Relaxed point defects in Hf3N (R-3c)

Each is one defect in a periodic cell, named by the atoms that it adds and removes. Nearby atoms may have rearranged, and its site needn't be the most stable one. Unless it was free, the lattice is the bulk crystal's, which may come from another functional.

Mg in place of one Hf atom (Hf35MgN12), relaxed in r2SCAN:
48
Lattice="2.7805 8.0267 -5.1782 8.3416 1.6053 5.1782 8.3416 -1.6053 -5.1782" pbc="T T T"
Hf 10.291 1.628 -6.471
Hf 7.383 3.265 -6.471
Hf 10.145 4.773 -6.48
Hf 7.48 6.423 -6.471
Mg 12.986 6.424 -6.472
N 5.561 3.218 -5.174
N 11.154 3.265 -5.193
N 8.342 8.025 -5.172
N 13.91 8.021 -5.174
N 19.452 8.021 -5.177
Hf 9.204 0.013 -3.938
Hf 6.529 1.662 -3.87
Hf 12.089 1.671 -3.891
Hf 3.75 3.159 -3.874
Hf 9.31 3.155 -3.886
Hf 14.867 3.152 -3.88
Hf 6.452 4.795 -3.885
Hf 3.755 6.494 -3.869
Hf 9.297 6.479 -3.873
Hf 14.852 6.48 -3.877
Hf 6.513 7.972 -3.886
Hf 12.096 7.962 -3.896
Hf 17.638 7.976 -3.89
Hf 11.975 4.818 -3.832
N 2.775 1.603 -2.583
N 8.377 1.565 -2.578
N 13.909 1.593 -2.584
N 5.57 6.433 -2.591
N 11.112 6.438 -2.585
N 16.681 6.425 -2.592
Hf 7.37 0.047 -1.287
Hf 1.83 0.06 -1.271
Hf 12.934 0.082 -1.288
Hf 10.195 1.544 -1.288
Hf 4.608 1.555 -1.294
Hf 15.723 1.558 -1.29
Hf 7.51 3.196 -1.285
Hf 13.049 3.211 -1.299
Hf 4.636 4.883 -1.298
Hf 10.167 4.867 -1.294
Hf 7.377 6.341 -1.299
Hf 12.951 6.369 -1.309
Hf 10.27 8.03 -1.292
N 8.349 4.829 -0.001
Hf 6.434 1.606 1.289
Hf 12.004 1.63 1.31
Hf 9.31 3.274 1.291
Hf 9.213 6.422 1.3

Mg in place of one N atom (Hf36MgN11), relaxed in r2SCAN:
48
Lattice="2.7805 8.0267 -5.1782 8.3416 1.6053 5.1782 8.3416 -1.6053 -5.1782" pbc="T T T"
Hf 10.299 1.573 -6.458
Hf 10.167 4.752 -6.483
Hf 13.046 6.414 -6.465
Hf 7.497 6.43 -6.424
N 5.561 3.211 -5.178
N 11.136 3.253 -5.193
N 8.403 8.021 -5.169
Hf 6.598 1.633 -3.939
Hf 12.094 1.713 -3.884
Hf 3.793 3.108 -3.869
Hf 9.324 3.179 -3.902
Hf 14.839 3.198 -3.93
Hf 6.436 4.772 -3.886
Hf 11.98 4.836 -3.868
Hf 9.288 6.438 -3.92
Hf 14.798 6.504 -3.881
Hf 6.515 7.92 -3.895
Hf 12.042 7.976 -3.869
Hf 9.509 0.185 -3.721
Hf 3.768 6.141 -3.701
Hf 17.334 8.092 -3.736
N 2.811 1.62 -2.595
N 8.353 1.622 -2.584
N 13.875 1.624 -2.604
N 5.589 6.403 -2.574
N 11.11 6.404 -2.594
N 16.653 6.407 -2.584
Hf 15.695 1.886 -1.477
Hf 9.954 7.841 -1.457
Hf 2.129 -0.066 -1.442
Hf 7.421 0.051 -1.309
Hf 12.949 0.106 -1.283
Hf 4.666 1.523 -1.297
Hf 10.175 1.589 -1.258
Hf 7.484 3.191 -1.31
Hf 13.028 3.255 -1.292
Hf 10.14 4.848 -1.276
Hf 15.671 4.919 -1.309
Hf 7.37 6.313 -1.295
Hf 4.624 4.828 -1.249
Hf 12.866 6.394 -1.239
Mg 0 0 0
N 11.061 0.005 -0.009
N 8.328 4.774 0.015
Hf 11.967 1.597 1.246
Hf 6.417 1.613 1.287
Hf 9.297 3.275 1.305
Hf 9.165 6.454 1.279
